Relaxed structures from a DFT study of the As vacancy at the antiphase boundary on (110) in AlAs (F-43m)

They can include metastable forms and reference structures, such as a clean host or a free molecule. Learned potentials proposed many of the starting structures, and made any amorphous part.

A guest at one site (Al108As107, charge +1), relaxed in r2SCAN:
215
Lattice="0 11.3577 0 -12.0466 0 0 0 0 36.3408" pbc="T T T"
Al -10.037 3.096 0.847
Al -6.013 3.089 0.897
Al -2.014 3.088 0.898
As -8.027 4.507 0.896
As -4.013 4.52 0.908
As -0.001 4.507 0.896
Al -10.038 8.757 0.909
Al -6.02 8.755 0.901
Al -2.007 8.755 0.902
As -8.028 10.173 0.904
As -4.014 10.172 0.891
As 0 10.174 0.906
Al -7.994 0.234 2.895
Al -4.013 0.216 2.893
Al -0.033 0.233 2.899
As -10.037 1.613 2.858
As -6.006 1.656 2.918
As -2.021 1.655 2.919
Al -8.023 5.949 2.876
Al -4.013 5.938 2.911
Al -0.005 5.949 2.877
As -10.038 7.36 2.955
As -6.025 7.367 2.952
As -2.001 7.37 2.955
Al -10.038 3.343 4.509
Al -6.003 3.074 4.917
Al -2.025 3.073 4.92
As -7.993 4.521 4.894
As -4.014 4.503 4.897
As -0.036 4.521 4.895
As -4.014 10.171 4.903
Al -10.039 8.799 4.968
Al -6.044 8.787 4.979
Al -1.98 8.792 4.983
As -12.009 10.265 4.965
As -8.062 10.257 4.954
As -6.022 1.583 6.921
As -2.002 1.583 6.924
As -10.04 7.244 6.904
As -6.051 7.21 6.911
As -1.982 7.212 6.91
Al -4.011 0.074 7.007
Al -12.01 5.743 7.05
Al -8.07 5.742 7.048
Al -4.016 5.775 7.008
Al -7.947 0.073 7.124
Al -0.058 0.096 7.137
As -10.049 2.265 8.639
Al -11.895 4 8.912
Al -8.193 3.995 8.907
Al -4.02 4.19 8.989
Al -4.016 9.848 8.991
As -6.043 2.736 9.081
As -1.997 2.737 9.083
As -10.04 8.362 9.093
As -6.03 8.388 9.065
As -2.001 8.389 9.065
Al -12.022 9.829 9.084
Al -8.057 9.826 9.085
Al -10.043 1.217 10.91
Al -6.021 1.172 11.038
Al -2.015 1.173 11.039
As -12.023 5.363 11.004
As -8.06 5.361 11
Al -10.04 6.794 11.047
Al -6.06 6.809 11.014
Al -1.975 6.811 11.015
As -4.017 5.455 11.08
As -12.041 11.147 11.121
As -8.043 11.149 11.119
As -4.018 11.121 11.08
As -10.041 2.592 12.978
As -6.025 2.613 13.031
As -2.01 2.613 13.032
As -10.041 8.271 13.021
As -6.04 8.263 13.01
As -1.996 8.263 13.011
Al -12.036 4.017 13.053
Al -8.046 4.017 13.052
Al -4.017 4.026 13.075
Al -8.037 9.694 13.083
Al -4.018 9.673 13.057
Al 0.001 9.693 13.084
Al -10.041 1.184 15.018
Al -6.021 1.178 15.047
Al -2.013 1.178 15.048
As -8.035 5.441 15.047
As 0 5.441 15.048
Al -6.03 6.859 15.048
Al -2.005 6.859 15.049
As -4.018 11.108 15.047
As -4.018 5.45 15.064
Al -10.041 6.859 15.053
As -8.033 11.123 15.065
As -0.001 11.123 15.066
As -10.04 2.601 17.038
As -6.023 2.603 17.056
As -2.011 2.603 17.056
Al -8.033 4.021 17.054
Al -4.017 4.024 17.065
Al -0.001 4.021 17.054
As -10.04 8.285 17.06
As -6.027 8.284 17.056
As -2.007 8.284 17.056
Al -8.034 9.705 17.069
Al -4.017 9.701 17.062
Al -0.001 9.705 17.07
Al -10.04 1.191 19.067
Al -6.024 1.189 19.077
Al -2.01 1.189 19.078
As -8.032 5.447 19.051
As -4.017 5.45 19.059
As -0.001 5.447 19.052
Al -10.04 6.864 19.077
Al -6.026 6.866 19.075
Al -2.008 6.866 19.075
As -8.033 11.131 19.061
As -4.017 11.128 19.056
As -0.001 11.131 19.061
As -10.04 2.614 21.086
As -6.024 2.614 21.092
As -2.009 2.614 21.093
Al -8.032 4.03 21.056
Al -4.017 4.03 21.061
Al -0.001 4.03 21.056
As -10.04 8.291 21.092
As -6.025 8.292 21.091
As -2.008 8.292 21.091
Al -8.033 9.709 21.061
Al -4.017 9.708 21.058
Al 0 9.709 21.061
As -8.032 5.45 23.047
As -0.001 5.45 23.047
As -4.016 11.129 23.048
Al -10.039 1.177 23.095
Al -6.024 1.176 23.099
Al -2.008 1.176 23.099
As -4.016 5.451 23.05
Al -10.039 6.854 23.099
Al -6.024 6.855 23.098
Al -2.008 6.855 23.099
As -8.032 11.129 23.05
As 0 11.129 23.05
As -10.039 2.717 25.058
As -6.024 2.716 25.061
As -2.008 2.716 25.061
As -10.039 8.395 25.062
As -6.024 8.395 25.061
As -2.008 8.395 25.061
Al -8.031 4.175 25.151
Al -4.016 4.175 25.154
Al 0 4.175 25.151
Al -8.032 9.854 25.154
Al -4.016 9.854 25.152
Al 0 9.854 25.154
Al -8.031 0.091 27.133
Al -4.016 0.091 27.132
Al 0 0.091 27.134
Al -8.031 5.77 27.131
Al -4.016 5.77 27.133
Al 0 5.77 27.131
As -10.039 1.55 27.224
As -6.023 1.55 27.228
As -2.008 1.55 27.228
As -10.039 7.229 27.228
As -6.023 7.229 27.227
As -2.008 7.229 27.227
Al -10.039 3.091 29.18
Al -6.023 3.09 29.184
Al -2.007 3.09 29.185
As -8.031 4.495 29.24
As -4.015 4.494 29.242
As 0 4.495 29.24
Al -10.039 8.768 29.186
Al -6.023 8.768 29.185
Al -2.008 8.768 29.185
As -8.03 10.172 29.242
As -4.015 10.173 29.24
As 0 10.172 29.243
Al -8.03 0.235 31.228
Al -4.015 0.235 31.226
Al 0 0.235 31.228
As -10.038 1.65 31.191
As -6.023 1.652 31.198
As -2.007 1.652 31.198
Al -8.03 5.916 31.225
Al -4.015 5.914 31.228
Al 0.001 5.916 31.225
As -10.038 7.333 31.201
As -6.022 7.331 31.199
As -2.007 7.331 31.199
Al -10.038 3.078 33.194
Al -6.022 3.076 33.207
Al -2.007 3.076 33.207
As -8.03 4.494 33.231
As -4.014 4.494 33.235
As 0.001 4.494 33.232
Al -10.038 8.757 33.213
Al -6.022 8.756 33.209
Al -2.007 8.756 33.21
As -8.029 10.174 33.238
As -4.015 10.174 33.234
As 0 10.174 33.239
Al -8.023 0.238 35.231
Al -4.014 0.239 35.226
Al -0.005 0.238 35.233
As -10.038 1.652 35.213
As -6.02 1.664 35.236
As -2.008 1.663 35.236
Al -8.029 5.921 35.22
Al -4.014 5.919 35.226
Al 0.001 5.921 35.22
As -10.038 7.34 35.24
As -6.022 7.338 35.234
As -2.006 7.338 35.235

A guest at one site (Al108As107, charge +1), relaxed in r2SCAN:
215
Lattice="0 11.3577 0 -12.0466 0 0 0 0 36.3408" pbc="T T T"
Al -10.042 3.074 0.919
Al -6.024 3.062 0.901
Al -2.005 3.074 0.919
As -8.029 4.481 0.897
As -4.018 4.481 0.897
Al -10.057 8.728 0.926
Al -1.989 8.728 0.926
Al -6.024 8.765 0.919
As -8.054 10.167 0.926
As -3.994 10.166 0.925
As 0 10.168 0.916
As 0 4.49 1.02
Al -8.043 0.244 2.915
Al -4.005 0.243 2.915
Al 0 0.225 2.914
As -6.024 1.643 2.93
Al -8.024 5.91 2.879
Al -4.022 5.91 2.878
As -6.023 7.331 2.93
As -10.072 1.689 2.97
As -1.976 1.688 2.968
As -10.054 7.288 2.963
As -1.992 7.287 2.963
Al 0.001 5.843 3.095
Al -6.025 3.054 4.935
As -8.028 4.511 4.885
As -4.021 4.511 4.885
Al -10.037 8.752 4.933
Al -6.023 8.769 4.928
Al -2.009 8.752 4.933
As -8.038 10.168 4.889
As -4.008 10.167 4.889
As 0 10.156 4.89
Al -10.029 3.122 4.97
Al -2.025 3.116 4.97
Al -12.045 5.548 6.628
As -10.072 7.146 6.821
As -1.973 7.145 6.821
As -6.024 1.547 6.904
As -10.066 1.574 6.897
As -1.981 1.572 6.899
As -6.023 7.242 6.887
Al -8.041 0.103 6.971
Al -4.007 0.102 6.971
Al 0 0.076 6.986
Al -8.019 5.772 6.995
Al -4.027 5.772 6.995
Al 0 4.146 8.838
Al -8.068 9.842 8.942
Al -3.979 9.842 8.942
Al -8.021 4.182 8.971
Al -4.026 4.182 8.971
As -10.064 8.339 8.994
As -1.982 8.339 8.993
As -6.024 8.426 9.037
Al 0 9.832 8.953
As -10.036 2.725 9.056
As -6.023 2.713 9.065
As -2.011 2.726 9.057
Al -10.045 1.172 11.02
Al -6.023 1.158 11.013
Al -2.002 1.173 11.02
As 0 5.443 10.953
Al -10.042 6.852 10.996
Al -6.024 6.879 11.014
Al -2.004 6.852 10.996
As -8.043 11.117 11.044
As -4.003 11.117 11.044
As 0 11.117 11.049
As -8.025 5.463 11.062
As -4.022 5.463 11.062
As -10.039 2.624 13.006
As -6.023 2.608 13.008
As -2.008 2.624 13.006
Al 0 4.041 12.995
As -10.043 8.29 13
As -6.023 8.305 13.019
As -2.004 8.29 13
Al -8.026 4.036 13.053
Al -4.021 4.036 13.053
Al -8.038 9.711 13.053
Al -4.009 9.711 13.052
Al 0 9.711 13.055
Al -10.042 1.202 15.037
Al -6.023 1.194 15.04
Al -2.005 1.202 15.037
As -8.03 5.456 15.048
As -4.017 5.456 15.048
As 0 5.452 15.009
Al -10.04 6.872 15.03
Al -6.023 6.877 15.042
Al -2.007 6.872 15.03
As -8.036 11.138 15.044
As -4.011 11.138 15.044
As 0 11.138 15.045
As -10.04 2.619 17.048
As -2.007 2.619 17.048
Al 0 4.04 17.034
As -10.04 8.293 17.043
As -2.007 8.293 17.043
As -6.023 2.615 17.05
Al -8.03 4.038 17.056
Al -4.017 4.038 17.056
As -6.023 8.299 17.051
Al -8.034 9.717 17.052
Al -4.013 9.717 17.052
Al 0 9.716 17.053
As 0 5.458 19.04
Al -10.04 1.2 19.071
Al -6.023 1.197 19.072
Al -2.007 1.2 19.071
As -8.031 5.46 19.054
As -4.016 5.46 19.054
Al -10.04 6.877 19.068
Al -6.023 6.879 19.073
Al -2.007 6.877 19.068
As -8.033 11.137 19.051
As -4.014 11.137 19.051
As 0 11.137 19.052
As -10.04 2.621 21.09
As -6.024 2.619 21.091
As -2.008 2.621 21.09
Al -8.031 4.038 21.057
Al -4.016 4.038 21.057
Al 0 4.039 21.051
As -10.04 8.298 21.089
As -6.024 8.3 21.091
As -2.007 8.298 21.089
Al -8.033 9.716 21.057
Al -4.015 9.716 21.057
Al 0 9.716 21.057
Al -10.04 1.181 23.101
Al -6.024 1.179 23.1
Al -2.007 1.181 23.101
As -8.031 5.454 23.051
As -4.016 5.454 23.051
As 0 5.452 23.05
Al -10.04 6.859 23.1
Al -6.024 6.86 23.101
Al -2.008 6.859 23.1
As -8.032 11.132 23.051
As -4.015 11.132 23.051
As 0 11.132 23.051
As -10.039 2.717 25.068
As -6.024 2.716 25.067
As -2.008 2.717 25.068
As -10.04 8.394 25.067
As -6.024 8.397 25.066
As -2.007 8.394 25.067
Al -8.031 4.177 25.157
Al -4.016 4.177 25.157
Al 0 4.177 25.161
Al -8.033 9.856 25.158
Al -4.014 9.856 25.158
Al 0 9.855 25.158
Al -8.033 0.088 27.142
Al -4.014 0.088 27.142
Al 0 0.088 27.141
Al -8.031 5.768 27.14
Al -4.017 5.768 27.14
As -10.04 1.55 27.236
As -6.024 1.547 27.234
As -2.007 1.55 27.236
Al 0 5.765 27.15
As -10.039 7.226 27.236
As -6.024 7.229 27.234
As -2.008 7.226 27.236
Al -10.04 3.085 29.2
Al -6.024 3.083 29.195
Al -2.007 3.085 29.2
As -8.031 4.489 29.249
As -4.016 4.489 29.249
Al -10.041 8.761 29.199
Al -6.024 8.765 29.196
Al -2.006 8.761 29.199
As 0 4.491 29.267
As -8.034 10.168 29.252
As -4.014 10.168 29.252
As 0 10.169 29.252
Al -8.034 0.227 31.242
Al -4.013 0.227 31.242
Al 0 0.228 31.241
As -10.04 1.648 31.216
As -6.024 1.641 31.209
As -2.007 1.648 31.216
Al -8.03 5.905 31.239
Al -4.017 5.905 31.238
As -10.04 7.32 31.214
As -6.024 7.324 31.209
As -2.007 7.32 31.214
Al 0 5.903 31.266
Al -10.04 3.068 33.233
Al -6.024 3.059 33.224
Al -2.007 3.069 33.232
As -8.029 4.483 33.246
As -4.018 4.484 33.246
Al -10.042 8.741 33.227
Al -6.024 8.748 33.222
Al -2.005 8.741 33.227
As -8.036 10.161 33.249
As -4.012 10.161 33.249
As 0 10.162 33.248
As 0 4.488 33.293
Al -8.04 0.22 35.246
Al -4.007 0.22 35.246
Al 0 0.224 35.241
As -6.023 1.632 35.246
Al -8.026 5.908 35.237
Al -4.021 5.909 35.237
As -10.043 1.649 35.257
As -2.004 1.649 35.257
Al 0 5.908 35.306
As -10.04 7.322 35.256
As -6.024 7.339 35.251
As -2.007 7.322 35.256

A guest at one site (Al108As107, charge +1), relaxed in r2SCAN:
215
Lattice="0 11.3577 0 -12.0466 0 0 0 0 36.3408" pbc="T T T"
Al -6.015 3.057 0.895
Al -2.016 3.057 0.895
As -12.025 4.431 0.923
As -8.052 4.431 0.922
As -4.016 4.484 0.895
Al -10.039 8.734 0.904
Al -6.033 8.752 0.923
Al -1.998 8.752 0.923
As -12.019 10.189 0.901
As -8.059 10.189 0.901
As -4.016 10.157 0.888
Al -10.039 2.977 0.956
Al -4.016 0.208 2.882
Al -11.972 0.289 2.868
Al -8.106 0.289 2.867
As -6.05 1.65 2.921
As -1.982 1.65 2.921
Al -12.038 5.899 2.883
Al -8.04 5.899 2.883
Al -4.016 5.906 2.889
As -10.039 7.321 2.928
As -6.033 7.318 2.929
As -1.998 7.318 2.929
Al -6.01 3.07 4.937
Al -2.021 3.07 4.937
As -12.042 4.45 4.853
As -8.036 4.45 4.853
As -4.016 4.49 4.878
Al -10.039 8.768 4.928
Al -6.039 8.791 4.906
Al -1.992 8.791 4.906
As -12.011 10.221 4.857
As -8.067 10.221 4.856
As -4.016 10.176 4.879
Al -10.039 3.073 4.968
As -10.039 1.508 6.89
As -6.018 1.55 6.898
As -2.013 1.55 6.898
As -10.039 7.23 6.88
As -6.039 7.242 6.862
As -1.992 7.242 6.862
Al -8.014 0.081 6.994
Al -4.016 0.085 6.994
Al -0.017 0.081 6.994
Al -12.037 5.758 6.978
Al -8.041 5.758 6.978
Al -4.016 5.792 6.972
As -10.039 2.727 9.04
Al -8.025 4.18 8.967
Al -4.016 4.2 8.963
Al -0.006 4.18 8.967
As -6.026 8.384 9.045
As -2.005 8.384 9.045
Al -8.029 9.845 8.971
Al -4.016 9.845 8.965
Al -0.002 9.845 8.971
As -6.016 2.727 9.057
As -2.015 2.727 9.057
As -10.039 8.39 9.051
Al -10.039 1.181 11.017
Al -6.019 1.184 11.023
Al -2.012 1.184 11.023
Al -10.039 6.86 11.025
Al -6.024 6.858 11.023
Al -2.007 6.858 11.023
As -12.045 5.454 11.065
As -8.033 5.454 11.065
As -4.016 5.457 11.07
As -8.03 11.138 11.059
As -4.016 11.129 11.061
As -0.002 11.138 11.059
As -10.039 2.622 13.017
As -6.023 2.622 13.023
As -2.009 2.622 13.023
As -10.039 8.305 13.02
As -6.025 8.303 13.019
As -2.007 8.303 13.019
Al -8.031 4.037 13.063
Al -4.016 4.038 13.066
Al 0 4.037 13.063
Al -8.031 9.721 13.061
Al -4.016 9.718 13.063
Al 0 9.721 13.061
Al -10.039 1.2 15.045
Al -6.023 1.2 15.048
Al -2.008 1.2 15.048
Al -10.039 6.881 15.045
Al -6.024 6.88 15.045
Al -2.007 6.88 15.045
As -8.032 5.462 15.055
As -4.016 5.463 15.057
As 0 5.462 15.055
As -8.031 11.141 15.056
As -4.016 11.14 15.057
As 0 11.141 15.056
As -10.039 2.62 17.056
As -6.023 2.621 17.059
As -2.008 2.621 17.059
Al -8.031 4.04 17.061
Al -4.016 4.041 17.062
Al 0 4.04 17.061
As -10.039 8.299 17.058
As -6.024 8.299 17.057
As -2.007 8.299 17.057
Al -8.031 9.719 17.061
Al -4.016 9.718 17.062
Al 0 9.719 17.061
Al -10.039 1.2 19.076
Al -6.023 1.2 19.077
Al -2.008 1.2 19.077
As -8.031 5.46 19.059
As -4.016 5.461 19.06
As 0 5.46 19.059
Al -10.039 6.878 19.076
Al -6.024 6.878 19.076
Al -2.007 6.878 19.076
As -8.031 11.14 19.059
As -4.016 11.139 19.059
As 0 11.14 19.059
As -10.039 2.62 21.095
As -6.023 2.62 21.095
As -2.008 2.62 21.095
Al -8.031 4.037 21.06
Al -4.016 4.037 21.059
Al 0 4.037 21.06
As -10.039 8.299 21.095
As -6.024 8.299 21.095
As -2.007 8.299 21.095
Al -8.031 9.716 21.059
Al -4.016 9.715 21.059
Al 0 9.716 21.059
Al -10.039 1.178 23.101
Al -6.023 1.178 23.1
Al -2.008 1.178 23.1
As -8.031 5.452 23.053
As -4.016 5.453 23.052
As 0 5.452 23.053
Al -10.039 6.857 23.1
Al -6.024 6.857 23.1
Al -2.007 6.857 23.1
As -8.031 11.131 23.053
As -4.016 11.131 23.053
As 0 11.131 23.053
As -10.039 2.713 25.069
As -6.023 2.714 25.065
As -2.008 2.714 25.065
As -10.039 8.391 25.065
As -6.024 8.392 25.066
As -2.007 8.392 25.066
Al -8.031 4.172 25.156
Al -4.016 4.173 25.154
Al 0 4.172 25.156
Al -8.031 9.851 25.154
Al -4.016 9.85 25.155
Al 0 9.851 25.154
Al -8.031 0.084 27.135
Al -4.016 0.083 27.135
Al 0 0.084 27.135
Al -8.031 5.761 27.138
Al -4.016 5.763 27.136
Al 0 5.761 27.138
As -10.039 1.541 27.234
As -6.023 1.542 27.229
As -2.008 1.542 27.229
As -10.039 7.221 27.231
As -6.024 7.221 27.231
As -2.007 7.221 27.231
Al -10.039 3.075 29.197
Al -6.022 3.075 29.188
Al -2.009 3.075 29.188
As -8.031 4.478 29.245
As -4.016 4.481 29.242
As 0 4.478 29.245
Al -10.039 8.758 29.188
Al -6.024 8.756 29.19
Al -2.007 8.756 29.19
As -8.032 10.163 29.243
As -4.016 10.159 29.242
As 0 10.163 29.243
Al -8.029 0.22 31.231
Al -4.016 0.211 31.233
Al -0.002 0.22 31.231
As -10.039 1.635 31.218
As -6.02 1.635 31.202
As -2.011 1.635 31.202
Al -8.032 5.896 31.23
Al -4.016 5.898 31.228
Al 0.001 5.896 31.23
As -10.039 7.312 31.199
As -6.025 7.312 31.202
As -2.006 7.312 31.202
Al -10.039 3.066 33.228
Al -6.017 3.059 33.211
Al -2.014 3.059 33.211
As -8.029 4.473 33.24
As -4.016 4.488 33.242
As -0.002 4.473 33.24
Al -10.039 8.729 33.211
Al -6.029 8.723 33.219
Al -2.003 8.723 33.22
As -8.031 10.146 33.231
As -4.016 10.137 33.238
As 0 10.146 33.231
Al -8.024 0.215 35.214
Al -4.016 0.214 35.219
Al -0.008 0.215 35.214
As -6.02 1.638 35.229
As -2.011 1.638 35.229
Al -12.029 5.874 35.242
Al -8.049 5.874 35.242
Al -4.016 5.911 35.239
As -10.039 7.313 35.241
As -10.039 1.619 35.256
As -6.044 7.315 35.259
As -1.987 7.315 35.259

A guest at one site (Al108As107, charge +1), relaxed in r2SCAN:
215
Lattice="0 11.3577 0 -12.0466 0 0 0 0 36.3408" pbc="T T T"
Al -6.023 3.038 0.907
Al -10.024 3.075 0.907
Al -2.021 3.076 0.907
As -8.036 4.499 0.891
As -4.01 4.499 0.891
Al -10.034 8.736 0.907
Al -6.023 8.743 0.906
Al -2.012 8.736 0.907
As 0 10.149 0.89
As -8.034 10.16 0.89
As -4.012 10.16 0.89
Al 0 5.817 2.74
Al -8.035 0.235 2.872
Al -4.011 0.235 2.872
Al 0 0.213 2.88
As -6.023 1.643 2.929
As -10.065 1.667 2.914
As -1.981 1.668 2.914
Al -8.025 5.905 2.902
Al -4.021 5.905 2.902
As -10.06 7.277 2.887
As -6.023 7.327 2.923
As -1.986 7.277 2.887
As 0 4.473 4.797
Al -10.034 3.084 4.939
Al -6.023 3.08 4.941
Al -2.012 3.084 4.939
As -8.028 4.486 4.883
As -4.018 4.486 4.883
Al -10.058 8.736 4.914
Al -1.988 8.736 4.914
Al -6.023 8.78 4.921
As -8.055 10.164 4.855
As -3.991 10.164 4.855
As 0 10.164 4.87
As -10.04 1.543 6.885
As -6.023 1.534 6.883
As -2.006 1.543 6.885
Al 0 5.764 6.927
As -10.037 7.219 6.879
As -6.023 7.244 6.882
As -2.009 7.219 6.879
Al -8.037 0.077 6.975
Al -4.009 0.077 6.975
Al 0 0.083 6.984
Al -8.022 5.772 6.986
Al -4.024 5.772 6.986
Al 0 4.167 8.929
As -10.036 2.719 9.045
As -6.023 2.707 9.048
As -2.01 2.719 9.045
Al -8.024 4.177 8.964
Al -4.022 4.177 8.964
As -10.041 8.392 9.045
As -2.005 8.392 9.045
Al -8.033 9.853 8.962
Al -4.013 9.853 8.962
Al 0 9.853 8.965
As -6.023 8.399 9.054
Al -10.039 1.183 11.019
Al -6.023 1.177 11.021
Al -2.007 1.183 11.019
As 0 5.451 11.033
Al -10.038 6.857 11.015
Al -6.023 6.86 11.022
Al -2.008 6.857 11.015
As -8.03 5.453 11.064
As -4.016 5.453 11.064
As -8.033 11.133 11.06
As -4.013 11.133 11.06
As 0 11.135 11.061
As -10.039 2.624 13.019
As -6.023 2.621 13.02
As -2.007 2.624 13.019
Al 0 4.041 13.045
As -10.04 8.299 13.016
As -6.023 8.303 13.02
As -2.006 8.299 13.016
Al -8.03 4.038 13.062
Al -4.016 4.038 13.062
Al -8.032 9.717 13.058
Al -4.013 9.717 13.058
Al 0 9.717 13.059
Al -10.04 1.202 15.044
Al -6.023 1.199 15.045
Al -2.006 1.202 15.044
As 0 5.461 15.047
Al -10.039 6.879 15.042
Al -6.023 6.881 15.045
Al -2.007 6.879 15.042
As -8.03 5.462 15.056
As -4.016 5.462 15.056
As -8.032 11.14 15.055
As -4.014 11.14 15.055
As 0 11.14 15.055
As -10.039 2.621 17.058
As -6.023 2.62 17.058
As -2.007 2.621 17.058
Al -8.03 4.041 17.06
Al -4.016 4.041 17.06
Al 0 4.042 17.056
As -10.039 8.298 17.057
As -6.023 8.3 17.058
As -2.007 8.298 17.057
Al -8.032 9.72 17.059
Al -4.014 9.72 17.06
Al 0 9.719 17.06
Al -10.039 1.202 19.076
Al -6.023 1.2 19.076
Al -2.007 1.202 19.076
As -8.031 5.462 19.061
As -4.015 5.462 19.061
As 0 5.461 19.06
Al -10.039 6.879 19.076
Al -6.023 6.88 19.076
Al -2.007 6.879 19.076
As -8.032 11.141 19.06
As -4.014 11.141 19.06
As 0 11.14 19.06
As -10.039 2.623 21.097
As -6.023 2.621 21.097
As -2.007 2.623 21.097
Al -8.03 4.039 21.06
Al -4.016 4.039 21.06
Al 0 4.04 21.064
As -10.039 8.3 21.097
As -6.023 8.302 21.096
As -2.007 8.3 21.097
Al -8.032 9.718 21.06
Al -4.014 9.718 21.06
Al 0 9.717 21.06
Al -10.039 1.181 23.102
Al -6.023 1.179 23.101
Al -2.007 1.181 23.102
As -8.03 5.455 23.055
As -4.016 5.455 23.055
As 0 5.454 23.064
Al -10.039 6.859 23.103
Al -6.023 6.861 23.101
Al -2.007 6.859 23.103
As -8.032 11.133 23.056
As -4.014 11.133 23.056
As 0 11.133 23.056
As -10.038 2.717 25.07
As -6.023 2.715 25.068
As -2.007 2.717 25.07
As -10.04 8.393 25.072
As -6.023 8.397 25.068
As -2.006 8.393 25.072
Al -8.03 4.176 25.156
Al -4.016 4.176 25.156
Al 0 4.174 25.169
Al -8.032 9.855 25.159
Al -4.013 9.855 25.159
Al 0 9.854 25.158
Al -8.033 0.087 27.141
Al -4.013 0.087 27.141
Al 0 0.089 27.138
Al -8.029 5.765 27.138
Al -4.017 5.765 27.138
As -10.039 1.55 27.236
As -6.023 1.544 27.233
As -2.006 1.55 27.236
Al 0 5.76 27.162
As -10.038 7.221 27.238
As -6.023 7.227 27.233
As -2.008 7.221 27.238
Al -10.038 3.083 29.196
Al -6.023 3.074 29.193
Al -2.008 3.083 29.196
As -8.028 4.486 29.248
As -4.018 4.486 29.248
Al -10.041 8.757 29.194
Al -6.023 8.762 29.19
Al -2.005 8.757 29.194
As -8.034 10.163 29.249
As -4.012 10.163 29.249
As 0 10.163 29.247
As 0 4.486 29.285
Al -8.037 0.214 31.24
Al -4.008 0.214 31.24
Al 0 0.219 31.233
As -10.041 1.638 31.207
As -6.023 1.625 31.205
As -2.005 1.638 31.207
Al -8.026 5.906 31.231
Al -4.02 5.906 31.231
As -10.038 7.316 31.213
As -6.023 7.332 31.209
As -2.008 7.316 31.213
Al 0 5.908 31.28
Al -10.037 3.067 33.208
Al -6.023 3.059 33.204
Al -2.009 3.067 33.208
As -8.028 4.478 33.231
As -4.018 4.478 33.231
Al -10.057 8.717 33.232
Al -1.989 8.717 33.232
Al -6.023 8.754 33.224
As 0 10.156 33.244
As 0 4.475 33.316
As -8.052 10.155 33.257
As -3.994 10.155 33.257
Al -8.035 0.232 35.246
Al -4.011 0.232 35.246
Al 0 0.212 35.24
As -6.023 1.646 35.229
As -10.065 1.671 35.243
As -1.981 1.671 35.243
Al -8.024 5.901 35.219
Al -4.022 5.901 35.219
As -6.023 7.326 35.236
As -10.057 7.28 35.27
As -1.989 7.28 35.27
Al 0 5.826 35.377
